Relaxed structures: Cmcm MgTi2O5(001) on R-3m KNdS2(0001)

5 cells of MgTi2O5(001) on 6 of KNdS2(0001), with [310] along [1-100]; the film is strained by +3.8% and −3.7% in the plane and −0.1% along its normal. The learned potential PET-MAD placed the film on the substrate, for up to three pairs of terminations. DFT then relaxed up to 6 Å on each side of the interface, with the rest of the substrate held and the rest of the film rigid, and the same atoms of each slab alone.

The interface (18 K, 20 Mg, 18 Nd, 100 O, 36 S and 40 Ti atoms), relaxed in r2SCAN+rVV10:
232
Lattice="-6.2582 -3.6132 0 6.2582 -10.8394 0 0 0 56" pbc="T T F"
K 2.056 -10.856 7.027
K -0.03 -7.243 7.027
K -2.116 -3.63 7.027
S 4.145 -12.057 8.802
S 2.059 -8.444 8.802
S -0.027 -4.831 8.802
S 0.016 -12.032 8.866
S -2.07 -8.419 8.866
S -4.156 -4.806 8.866
Nd 4.185 -9.627 10.379
Nd 2.099 -6.014 10.379
Nd 0.013 -2.401 10.379
Nd 2.069 -13.256 10.46
Nd -0.017 -9.642 10.46
Nd -2.103 -6.029 10.46
S 2.108 -10.824 12.012
S 0.022 -7.211 12.012
S 4.148 -7.239 12.008
S -2.064 -3.598 12.012
S 2.062 -3.626 12.008
S -0.024 -0.013 12.008
K 0 -12.044 14.084
K -2.086 -8.431 14.084
K 2.086 -8.431 14.084
K -4.172 -4.817 14.084
K 0 -4.817 14.084
K -2.086 -1.204 14.084
S 0 -9.635 16.192
S 4.172 -9.635 16.192
S -2.086 -6.022 16.192
S 2.086 -6.022 16.192
S -4.172 -2.409 16.192
S 0 -2.409 16.192
Nd 2.086 -10.839 17.729
Nd 0 -7.226 17.729
Nd 4.172 -7.226 17.729
Nd -2.086 -3.613 17.729
Nd 2.086 -3.613 17.729
Nd 0 0 17.729
S 0 -12.044 19.266
S -2.086 -8.431 19.266
S 2.086 -8.431 19.266
S -4.172 -4.817 19.266
S 0 -4.817 19.266
S -2.086 -1.204 19.266
K 0 -9.635 21.374
K 4.172 -9.635 21.374
K -2.086 -6.022 21.374
K 2.086 -6.022 21.374
K -4.172 -2.409 21.374
K 0 -2.409 21.374
S -2.093 -3.61 23.431
S 0.02 -14.415 23.46
S -2.07 -10.839 23.506
S 2.069 -10.832 23.477
S -0.019 -7.265 23.477
S -4.144 -7.229 23.459
Nd 4.196 -12.027 24.981
Nd 2.099 -8.419 25.036
Nd -4.183 -4.799 25.016
Nd 0.019 -4.818 24.953
Nd 0.012 -12.054 25.085
Nd -2.128 -8.464 25.063
S 0.015 -2.415 26.443
S 4.191 -9.647 26.515
S -2.103 -5.998 26.489
S 0.012 -9.634 26.592
S 2.013 -6.028 26.568
S -4.092 -2.397 26.569
K 2.188 -10.732 28.44
K -0.268 -7.257 28.399
K -1.829 -3.692 28.364
O -0.493 -5.153 30.446
O 2 -12.336 30.518
O 3.211 -8.81 30.454
O -1.724 -8.649 30.491
O 0.729 -1.504 30.486
O 4.569 -11.352 31.032
O -0.422 -11.333 31.014
O 0.842 -7.729 31
O -2.897 -4.106 30.991
O 2.085 -4.099 31.042
Ti 4.742 -9.369 31.1
Ti -4.027 -5.745 31.124
Ti -0.274 -9.38 31.178
Ti 1.024 -5.736 31.15
Ti -2.77 -2.132 31.229
O 0.163 -13.614 32.24
Ti 1.119 -11.917 32.191
Ti -2.606 -8.282 32.172
Ti 2.399 -8.306 32.165
O -2.325 -6.375 32.249
O 2.687 -6.388 32.225
Ti -1.354 -4.699 32.178
Ti -0.099 -1.071 32.17
O 1.416 -10 32.253
O -1.077 -2.777 32.256
O 4.05 -9.012 32.748
O 2.763 -12.654 32.834
O -0.984 -9.055 32.8
O -4.71 -5.401 32.771
O 0.295 -5.409 32.773
O 0.463 -11.68 34.085
Mg 0.409 -9.629 34.136
Mg 5.399 -9.633 34.121
O -3.28 -8.063 34.08
O 1.732 -8.065 34.072
Mg -3.353 -6.015 34.127
Mg 1.664 -6.017 34.129
O -2.019 -4.457 34.074
Mg -2.084 -2.408 34.146
O -0.776 -0.84 34.086
O 2.802 -12.694 35.45
O -0.953 -9.081 35.45
O 4.054 -9.081 35.45
O -4.708 -5.467 35.45
O 0.299 -5.467 35.45
Ti 1.235 -11.948 35.92
Ti -2.52 -8.335 35.92
Ti 2.487 -8.335 35.92
Ti -1.268 -4.721 35.92
Ti -0.016 -1.108 35.92
O 0.172 -13.614 35.959
O 1.424 -10.001 35.959
O -2.331 -6.388 35.959
O 2.675 -6.388 35.959
O -1.08 -2.774 35.959
O -0.364 -11.369 37.207
O 4.642 -11.369 37.207
Ti -0.178 -9.422 37.245
Ti 4.829 -9.422 37.245
O 0.887 -7.756 37.207
Ti -3.932 -5.809 37.245
Ti 1.074 -5.809 37.245
O -2.868 -4.143 37.207
O 2.139 -4.143 37.207
Ti -2.681 -2.196 37.245
O 2.012 -12.287 37.718
O -1.743 -8.674 37.718
O 3.263 -8.674 37.718
O -0.492 -5.061 37.718
O 0.76 -1.448 37.718
Mg 0.68 -11.736 39.073
O 0.585 -9.683 39.074
O 5.591 -9.683 39.074
Mg -3.074 -8.123 39.073
Mg 1.932 -8.123 39.073
O -3.17 -6.07 39.074
O 1.836 -6.07 39.074
Mg -1.823 -4.51 39.073
O -1.919 -2.457 39.074
Mg -0.571 -0.897 39.073
O 2.01 -12.287 40.43
O -1.745 -8.674 40.43
O 3.262 -8.674 40.43
O -0.493 -5.061 40.43
O 0.759 -1.448 40.43
O -0.365 -11.369 40.94
O 4.641 -11.369 40.94
Ti -0.178 -9.419 40.903
Ti 4.829 -9.419 40.903
O 0.886 -7.756 40.94
Ti -3.933 -5.806 40.903
Ti 1.074 -5.806 40.903
O -2.869 -4.143 40.94
O 2.138 -4.143 40.94
Ti -2.681 -2.193 40.903
O 0.171 -13.614 42.189
Ti 1.235 -11.945 42.227
O 1.423 -10 42.189
Ti -2.52 -8.332 42.227
Ti 2.487 -8.332 42.227
O -2.332 -6.387 42.189
O 2.674 -6.387 42.189
Ti -1.268 -4.719 42.227
O -1.081 -2.774 42.189
Ti -0.016 -1.106 42.227
O 2.803 -12.691 42.697
O -0.952 -9.078 42.697
O 4.054 -9.078 42.697
O -4.707 -5.465 42.697
O 0.299 -5.465 42.697
O 0.468 -11.687 44.053
Mg 0.376 -9.634 44.053
Mg 5.383 -9.634 44.053
O -3.287 -8.074 44.053
O 1.72 -8.074 44.053
Mg -3.379 -6.021 44.053
Mg 1.628 -6.021 44.053
O -2.035 -4.46 44.053
Mg -2.127 -2.408 44.053
O -0.783 -0.847 44.053
O 2.816 -12.649 45.408
O -0.939 -9.035 45.408
O 4.068 -9.035 45.408
O -4.694 -5.422 45.408
O 0.313 -5.422 45.408
O 0.191 -13.623 45.914
Ti 1.247 -11.979 45.858
O 1.443 -10.009 45.914
Ti -2.508 -8.366 45.858
Ti 2.499 -8.366 45.858
O -2.312 -6.396 45.914
O 2.694 -6.396 45.914
Ti -1.256 -4.753 45.858
O -1.061 -2.783 45.914
Ti -0.004 -1.14 45.858
O -0.391 -11.354 47.109
O 4.615 -11.354 47.109
O 0.86 -7.741 47.109
O -2.895 -4.128 47.109
O 2.112 -4.128 47.109
Ti -0.146 -9.419 47.247
Ti 4.861 -9.419 47.247
Ti -3.901 -5.806 47.247
Ti 1.106 -5.805 47.247
Ti -2.649 -2.192 47.247
O 2.016 -12.324 47.731
O -1.739 -8.711 47.731
O 3.267 -8.711 47.731
O -0.488 -5.098 47.731
O 0.764 -1.485 47.731
Mg 0.576 -11.7 48.837
Mg -3.179 -8.087 48.837
Mg 1.828 -8.087 48.837
Mg -1.927 -4.474 48.837
Mg -0.675 -0.86 48.837
O -0.56 -13.332 48.945
O 0.691 -9.719 48.945
O -3.064 -6.106 48.945
O 1.943 -6.106 48.945
O -1.812 -2.493 48.945

The strained slab of Cmcm MgTi2O5(001) alone (20 Mg, 100 O and 40 Ti atoms), relaxed in r2SCAN+rVV10:
160
Lattice="-6.2582 -3.6132 0 6.2582 -10.8394 0 0 0 32" pbc="T T F"
O 2 -12.331 6.776
O -1.754 -8.718 6.776
O 3.252 -8.718 6.776
O -0.503 -5.104 6.776
O 0.749 -1.491 6.776
O -0.414 -11.34 7.322
O 4.592 -11.34 7.322
O 0.837 -7.727 7.322
O -2.918 -4.114 7.322
O 2.089 -4.114 7.322
Ti -0.261 -9.366 7.438
Ti 4.746 -9.366 7.438
Ti -4.016 -5.753 7.438
Ti 0.991 -5.753 7.438
Ti -2.764 -2.139 7.438
O 0.179 -13.611 8.534
Ti 1.153 -11.911 8.452
O 1.43 -9.998 8.534
Ti -2.602 -8.298 8.451
Ti 2.404 -8.298 8.451
O -2.325 -6.385 8.534
O 2.682 -6.385 8.534
Ti -1.35 -4.685 8.451
O -1.073 -2.772 8.534
Ti -0.099 -1.072 8.451
O 2.788 -12.652 9.071
O -0.967 -9.039 9.071
O 4.04 -9.039 9.071
O -4.721 -5.426 9.071
O 0.285 -5.426 9.071
O 0.484 -11.68 10.374
Mg 0.413 -9.631 10.414
Mg 5.42 -9.631 10.414
O -3.271 -8.067 10.374
O 1.735 -8.067 10.374
Mg -3.342 -6.017 10.414
Mg 1.665 -6.017 10.414
O -2.019 -4.454 10.374
Mg -2.09 -2.404 10.414
O -0.768 -0.841 10.374
O 2.807 -12.692 11.736
O -0.948 -9.079 11.736
O 4.059 -9.079 11.736
O -4.702 -5.465 11.736
O 0.304 -5.465 11.736
O 0.177 -13.612 12.245
Ti 1.24 -11.946 12.206
O 1.429 -9.999 12.245
Ti -2.514 -8.333 12.206
Ti 2.492 -8.333 12.206
O -2.326 -6.386 12.245
O 2.68 -6.386 12.245
Ti -1.263 -4.72 12.206
O -1.075 -2.772 12.245
Ti -0.011 -1.106 12.206
O -0.359 -11.367 13.492
O 4.647 -11.367 13.492
Ti -0.172 -9.42 13.531
Ti 4.834 -9.42 13.531
O 0.892 -7.754 13.492
Ti -3.927 -5.807 13.531
Ti 1.079 -5.807 13.531
O -2.862 -4.141 13.492
O 2.144 -4.141 13.492
Ti -2.676 -2.194 13.531
O 2.017 -12.285 14.003
O -1.738 -8.672 14.003
O 3.268 -8.672 14.003
O -0.486 -5.059 14.003
O 0.765 -1.446 14.003
O -0.662 -13.295 15.359
Mg 0.686 -11.734 15.358
O 0.59 -9.681 15.359
Mg -3.069 -8.121 15.358
Mg 1.937 -8.121 15.358
O -3.165 -6.068 15.359
O 1.841 -6.068 15.359
Mg -1.818 -4.508 15.358
O -1.913 -2.455 15.359
Mg -0.566 -0.895 15.358
O 2.016 -12.285 16.715
O -1.739 -8.672 16.715
O 3.267 -8.672 16.715
O -0.488 -5.059 16.715
O 0.764 -1.446 16.715
O -0.36 -11.367 17.226
O 4.646 -11.367 17.226
Ti -0.173 -9.418 17.188
Ti 4.834 -9.418 17.188
O 0.892 -7.754 17.226
Ti -3.928 -5.804 17.188
Ti 1.079 -5.804 17.188
O -2.863 -4.141 17.226
O 2.143 -4.141 17.226
Ti -2.676 -2.191 17.188
O 0.176 -13.612 18.474
Ti 1.24 -11.943 18.512
O 1.428 -9.998 18.474
Ti -2.515 -8.33 18.512
Ti 2.492 -8.33 18.512
O -2.327 -6.385 18.474
O 2.679 -6.385 18.474
Ti -1.263 -4.717 18.512
O -1.076 -2.772 18.474
Ti -0.011 -1.104 18.512
O 2.808 -12.689 18.982
O -0.947 -9.076 18.982
O 4.059 -9.076 18.982
O -4.702 -5.463 18.982
O 0.304 -5.463 18.982
O 0.474 -11.685 20.338
Mg 0.381 -9.632 20.338
Mg 5.388 -9.632 20.338
O -3.281 -8.072 20.338
O 1.725 -8.072 20.338
Mg -3.374 -6.019 20.338
Mg 1.633 -6.019 20.338
O -2.03 -4.459 20.338
Mg -2.122 -2.406 20.338
O -0.778 -0.845 20.338
O 2.821 -12.647 21.693
O -0.933 -9.033 21.693
O 4.073 -9.033 21.693
O -4.688 -5.42 21.693
O 0.318 -5.42 21.693
Ti 1.253 -11.977 22.143
Ti -2.502 -8.364 22.143
Ti 2.504 -8.364 22.143
Ti -1.251 -4.751 22.143
Ti 0.001 -1.138 22.143
O 0.196 -13.621 22.199
O 1.448 -10.008 22.199
O -2.307 -6.394 22.199
O 2.7 -6.394 22.199
O -1.055 -2.781 22.199
O -0.386 -11.352 23.395
O 4.62 -11.352 23.395
O 0.866 -7.739 23.395
O -2.889 -4.126 23.395
O 2.117 -4.126 23.395
Ti -0.141 -9.417 23.532
Ti 4.866 -9.417 23.532
Ti -3.896 -5.804 23.532
Ti 1.111 -5.804 23.532
Ti -2.644 -2.191 23.532
O 2.021 -12.322 24.016
O -1.734 -8.709 24.016
O 3.272 -8.709 24.016
O -0.482 -5.096 24.016
O 0.769 -1.483 24.016
Mg 0.582 -11.698 25.122
Mg -3.173 -8.085 25.122
Mg 1.833 -8.085 25.122
Mg -1.922 -4.472 25.122
Mg -0.67 -0.859 25.122
O -0.555 -13.33 25.23
O 0.696 -9.717 25.23
O -3.058 -6.104 25.23
O 1.948 -6.104 25.23
O -1.807 -2.491 25.23

The interface (18 K, 20 Mg, 18 Nd, 100 O, 36 S and 40 Ti atoms), relaxed in r2SCAN+rVV10:
232
Lattice="-6.2582 -3.6132 0 6.2582 -10.8394 0 0 0 56" pbc="T T F"
K 2.056 -10.856 6.968
K -0.03 -7.243 6.968
K -2.116 -3.63 6.968
S 4.145 -12.057 8.743
S 2.059 -8.444 8.743
S -0.027 -4.831 8.743
S 0.016 -12.032 8.808
S -2.07 -8.419 8.808
S -4.156 -4.806 8.808
Nd 4.185 -9.627 10.321
Nd 2.099 -6.014 10.321
Nd 0.013 -2.401 10.321
Nd 2.069 -13.256 10.401
Nd -0.017 -9.642 10.401
Nd -2.103 -6.029 10.401
S 4.148 -7.239 11.95
S 2.062 -3.626 11.95
S -0.024 -0.013 11.95
S 2.108 -10.824 11.953
S 0.022 -7.211 11.953
S -2.064 -3.598 11.953
K 0 -12.044 14.026
K -2.086 -8.431 14.026
K 2.086 -8.431 14.026
K -4.172 -4.817 14.026
K 0 -4.817 14.026
K -2.086 -1.204 14.026
S 0 -9.635 16.133
S 4.172 -9.635 16.133
S -2.086 -6.022 16.133
S 2.086 -6.022 16.133
S -4.172 -2.409 16.133
S 0 -2.409 16.133
Nd 2.086 -10.839 17.67
Nd 0 -7.226 17.67
Nd 4.172 -7.226 17.67
Nd -2.086 -3.613 17.67
Nd 2.086 -3.613 17.67
Nd 0 0 17.67
S 0 -12.044 19.208
S -2.086 -8.431 19.208
S 2.086 -8.431 19.208
S -4.172 -4.817 19.208
S 0 -4.817 19.208
S -2.086 -1.204 19.208
K 0 -9.635 21.315
K 4.172 -9.635 21.315
K -2.086 -6.022 21.315
K 2.086 -6.022 21.315
K -4.172 -2.409 21.315
K 0 -2.409 21.315
S -0.005 -14.408 23.428
S 0.012 -7.259 23.439
S -4.129 -7.239 23.395
S -2.089 -3.606 23.4
S -2.078 -10.84 23.474
S 2.051 -10.828 23.48
Nd 4.195 -12.02 24.925
Nd -4.185 -4.852 24.923
Nd 0.04 -4.813 24.902
Nd -0.051 -12.035 25.032
Nd -2.082 -8.435 25.026
Nd 2.101 -8.408 25.034
S 0.025 -2.414 26.424
S -2.059 -6.007 26.48
S 2.089 -5.979 26.506
S -4.197 -2.463 26.455
S 4.169 -9.671 26.598
S 0.005 -9.561 26.627
K -2.089 -3.552 28.065
K 2.012 -11.027 28.228
K 0.058 -6.901 28.451
O 2.341 -10.005 30.545
Mg 4.345 -9.782 30.545
Mg -3.229 -8.406 30.529
O 1.04 -5.029 30.509
O -2.63 -4.208 30.544
O 6.09 -10.731 30.574
O -1.414 -9.254 30.568
Mg -4.46 -3.374 30.602
Mg 0.554 -9.17 30.656
Mg -0.637 -4.036 30.706
O 2.013 -12.627 31.702
O 4.498 -8.276 31.739
O 0.741 -7.582 31.718
O -3.032 -6.849 31.703
O -0.492 -2.49 31.778
Ti 2.199 -10.91 32.237
Ti -1.593 -10.149 32.221
Ti 0.923 -5.862 32.238
Ti -2.824 -5.131 32.227
Ti -0.334 -0.739 32.236
O 4.134 -10.828 32.343
O 2.868 -5.78 32.334
O 0.383 -10.146 32.378
O -0.87 -5.083 32.383
O -4.612 -4.344 32.36
O -0.038 -13.551 33.553
O 2.46 -9.223 33.562
Ti 4.414 -9.117 33.601
O -1.301 -8.501 33.551
Ti 0.66 -8.435 33.618
Ti -3.105 -7.697 33.595
O 1.207 -4.167 33.559
O -2.54 -3.438 33.566
Ti -0.588 -3.329 33.633
Ti -4.333 -2.647 33.607
O 2.13 -11.778 34.046
O -2.898 -5.993 34.041
O -1.665 -11.036 34.06
O 0.865 -6.727 34.054
O -0.394 -1.639 34.086
Mg 2.268 -10.332 35.404
O 4.284 -9.924 35.421
Mg -1.504 -9.602 35.409
O 0.524 -9.218 35.419
O -3.23 -8.483 35.415
Mg 1.007 -5.273 35.403
Mg -2.745 -4.553 35.403
O -0.724 -4.158 35.429
O -4.477 -3.427 35.416
Mg -0.246 -0.195 35.416
O 2.062 -11.751 36.773
O -1.693 -11.028 36.773
O 0.81 -6.693 36.773
O -2.945 -5.97 36.773
O -0.442 -1.634 36.773
Ti 4.427 -9.145 37.246
Ti 0.672 -8.422 37.246
Ti -3.083 -7.699 37.246
Ti -0.579 -3.364 37.246
Ti -4.334 -2.641 37.246
O -0.049 -13.57 37.283
O 2.454 -9.235 37.283
O -1.301 -8.512 37.283
O 1.203 -4.176 37.283
O -2.552 -3.453 37.283
O 4.13 -10.821 38.532
O 0.375 -10.099 38.532
O 2.878 -5.763 38.532
O -0.876 -5.04 38.532
O -4.631 -4.317 38.532
Ti 2.153 -10.909 38.57
Ti -1.602 -10.186 38.57
Ti 0.902 -5.85 38.57
Ti -2.853 -5.128 38.57
Ti -0.35 -0.792 38.57
O 2.015 -12.639 39.04
O 4.519 -8.303 39.04
O 0.764 -7.581 39.04
O -2.991 -6.858 39.04
O -0.488 -2.522 39.04
O 6.068 -10.838 40.396
O 2.313 -10.115 40.396
Mg 4.336 -9.732 40.396
O -1.442 -9.393 40.396
Mg 0.581 -9.009 40.396
Mg -3.174 -8.286 40.396
O 1.061 -5.057 40.396
O -2.694 -4.334 40.396
Mg -0.67 -3.951 40.396
Mg -4.425 -3.228 40.396
O 2.018 -12.64 41.752
O 4.521 -8.304 41.752
O 0.766 -7.582 41.752
O -2.989 -6.859 41.752
O -0.485 -2.523 41.752
Ti 2.155 -10.91 42.222
Ti -1.6 -10.187 42.222
Ti 0.904 -5.852 42.222
Ti -2.851 -5.129 42.222
Ti -0.348 -0.793 42.222
O 4.13 -10.822 42.261
O 0.375 -10.099 42.261
O 2.878 -5.764 42.261
O -0.877 -5.041 42.261
O -4.632 -4.318 42.261
O -0.049 -13.571 43.509
O 2.454 -9.235 43.509
Ti 4.429 -9.146 43.547
O -1.301 -8.513 43.509
Ti 0.674 -8.424 43.547
Ti -3.081 -7.701 43.547
O 1.202 -4.177 43.509
O -2.552 -3.454 43.509
Ti -0.577 -3.365 43.547
Ti -4.332 -2.642 43.547
O 2.061 -11.752 44.019
O -1.694 -11.029 44.019
O 0.809 -6.694 44.019
O -2.946 -5.971 44.019
O -0.442 -1.635 44.019
Mg 2.262 -10.304 45.343
Mg -1.493 -9.581 45.343
Mg 1.01 -5.245 45.343
Mg -2.744 -4.523 45.343
Mg -0.241 -0.187 45.343
O 4.28 -9.937 45.388
O 0.525 -9.214 45.388
O -3.23 -8.491 45.388
O -0.727 -4.156 45.388
O -4.481 -3.433 45.388
O 2.096 -11.785 46.694
O -1.659 -11.062 46.694
O 0.845 -6.726 46.694
O -2.91 -6.003 46.694
O -0.407 -1.668 46.694
O -0.047 -13.572 47.233
O 2.456 -9.237 47.233
O -1.299 -8.514 47.233
O 1.205 -4.178 47.233
O -2.55 -3.456 47.233
Ti 4.415 -9.238 47.307
Ti 0.66 -8.515 47.307
Ti -3.095 -7.793 47.307
Ti -0.592 -3.457 47.307
Ti -4.347 -2.734 47.307
Ti 2.169 -11.005 48.329
Ti -1.586 -10.283 48.329
Ti 0.917 -5.947 48.329
Ti -2.838 -5.224 48.329
Ti -0.335 -0.889 48.329
O 4.13 -10.876 48.456
O 0.376 -10.154 48.456
O 2.879 -5.818 48.456
O -0.876 -5.095 48.456
O -4.631 -4.373 48.456
O 1.965 -12.625 48.985
O 4.468 -8.289 48.985
O 0.714 -7.567 48.985
O -3.041 -6.844 48.985
O -0.538 -2.509 48.985

The strained slab of Cmcm MgTi2O5(001) alone (20 Mg, 100 O and 40 Ti atoms), relaxed in r2SCAN+rVV10:
160
Lattice="-6.2582 -3.6132 0 6.2582 -10.8394 0 0 0 32" pbc="T T F"
O 6.098 -10.741 6.775
O 2.343 -10.019 6.775
O -1.412 -9.296 6.775
O 1.092 -4.96 6.775
O -2.663 -4.238 6.776
Mg 4.325 -9.844 6.874
Mg 0.57 -9.121 6.874
Mg -3.185 -8.399 6.874
Mg -0.682 -4.064 6.873
Mg -4.437 -3.341 6.874
O 2.005 -12.623 7.982
O 4.508 -8.287 7.982
O 0.753 -7.564 7.982
O -3.002 -6.842 7.982
O -0.499 -2.506 7.981
Ti 2.185 -10.892 8.471
Ti -1.57 -10.169 8.471
Ti 0.934 -5.833 8.472
Ti -2.822 -5.111 8.472
Ti -0.318 -0.775 8.471
O 4.142 -10.85 8.604
O 0.387 -10.127 8.604
O 2.89 -5.792 8.604
O -0.865 -5.069 8.604
O -4.62 -4.346 8.604
O -0.036 -13.556 9.8
O 2.467 -9.22 9.8
O -1.288 -8.497 9.8
O 1.215 -4.162 9.8
O -2.54 -3.439 9.8
Ti 4.421 -9.13 9.86
Ti 0.666 -8.407 9.86
Ti -3.089 -7.684 9.86
Ti -0.586 -3.349 9.86
Ti -4.341 -2.626 9.86
O 2.116 -11.764 10.303
O -1.639 -11.042 10.303
O 0.865 -6.706 10.303
O -2.89 -5.983 10.303
O -0.387 -1.648 10.302
Mg 2.265 -10.322 11.652
O 4.288 -9.927 11.666
Mg -1.49 -9.599 11.652
O 0.533 -9.204 11.666
O -3.222 -8.482 11.666
Mg 1.013 -5.263 11.652
Mg -2.742 -4.541 11.652
O -0.719 -4.146 11.666
O -4.473 -3.423 11.666
Mg -0.239 -0.205 11.652
O 2.067 -11.744 13.02
O -1.687 -11.021 13.02
O 0.816 -6.686 13.02
O -2.939 -5.963 13.02
O -0.436 -1.627 13.02
O -0.043 -13.563 13.531
O 2.46 -9.228 13.531
Ti 4.433 -9.138 13.493
O -1.295 -8.505 13.531
Ti 0.678 -8.415 13.493
Ti -3.077 -7.692 13.493
O 1.208 -4.169 13.531
O -2.546 -3.447 13.531
Ti -0.573 -3.357 13.493
Ti -4.328 -2.634 13.493
Ti 2.159 -10.902 14.817
O 4.136 -10.814 14.78
Ti -1.596 -10.179 14.817
O 0.381 -10.092 14.78
Ti 0.907 -5.843 14.817
O 2.884 -5.756 14.78
Ti -2.847 -5.121 14.817
O -0.871 -5.033 14.78
O -4.625 -4.311 14.78
Ti -0.344 -0.785 14.817
O 2.021 -12.632 15.287
O 4.524 -8.296 15.287
O 0.77 -7.574 15.287
O -2.985 -6.851 15.287
O -0.482 -2.515 15.287
O 6.073 -10.831 16.643
O 2.318 -10.108 16.643
Mg 4.342 -9.725 16.643
O -1.436 -9.386 16.643
Mg 0.587 -9.002 16.643
Mg -3.168 -8.28 16.643
O 1.067 -5.05 16.643
O -2.688 -4.327 16.643
Mg -0.664 -3.944 16.643
Mg -4.419 -3.221 16.643
O 2.024 -12.633 17.999
O 4.527 -8.297 17.999
O 0.772 -7.575 17.999
O -2.983 -6.852 17.999
O -0.48 -2.516 17.999
Ti 2.161 -10.903 18.469
O 4.136 -10.815 18.508
Ti -1.594 -10.18 18.469
O 0.381 -10.093 18.508
Ti 0.909 -5.845 18.469
O 2.884 -5.757 18.508
Ti -2.845 -5.122 18.469
O -0.871 -5.034 18.508
O -4.626 -4.312 18.508
Ti -0.342 -0.786 18.469
O -0.043 -13.564 19.756
O 2.46 -9.228 19.756
Ti 4.435 -9.139 19.794
O -1.295 -8.506 19.756
Ti 0.68 -8.417 19.794
Ti -3.075 -7.694 19.794
O 1.208 -4.17 19.756
O -2.547 -3.447 19.756
Ti -0.572 -3.358 19.794
Ti -4.327 -2.635 19.794
O 2.067 -11.745 20.267
O -1.688 -11.022 20.267
O 0.815 -6.687 20.267
O -2.94 -5.964 20.267
O -0.437 -1.628 20.267
Mg 2.268 -10.297 21.59
O 4.286 -9.93 21.635
Mg -1.487 -9.574 21.59
O 0.531 -9.207 21.635
O -3.224 -8.485 21.635
Mg 1.016 -5.238 21.59
Mg -2.739 -4.516 21.59
O -0.721 -4.149 21.635
O -4.476 -3.426 21.635
Mg -0.235 -0.18 21.59
O 2.102 -11.778 22.941
O -1.653 -11.055 22.941
O 0.85 -6.719 22.941
O -2.905 -5.997 22.941
O -0.401 -1.661 22.941
O -0.041 -13.566 23.481
O 2.462 -9.23 23.481
O -1.293 -8.507 23.481
O 1.21 -4.171 23.481
O -2.545 -3.449 23.481
Ti 4.421 -9.231 23.554
Ti 0.666 -8.509 23.554
Ti -3.089 -7.786 23.554
Ti -0.586 -3.45 23.554
Ti -4.341 -2.728 23.554
Ti 2.174 -10.999 24.576
Ti -1.581 -10.276 24.576
Ti 0.923 -5.94 24.576
Ti -2.832 -5.217 24.576
Ti -0.329 -0.882 24.576
O 4.136 -10.869 24.703
O 0.381 -10.147 24.703
O 2.885 -5.811 24.703
O -0.87 -5.088 24.703
O -4.625 -4.366 24.703
O 1.971 -12.618 25.233
O 4.474 -8.283 25.233
O 0.719 -7.56 25.233
O -3.035 -6.837 25.233
O -0.532 -2.502 25.233
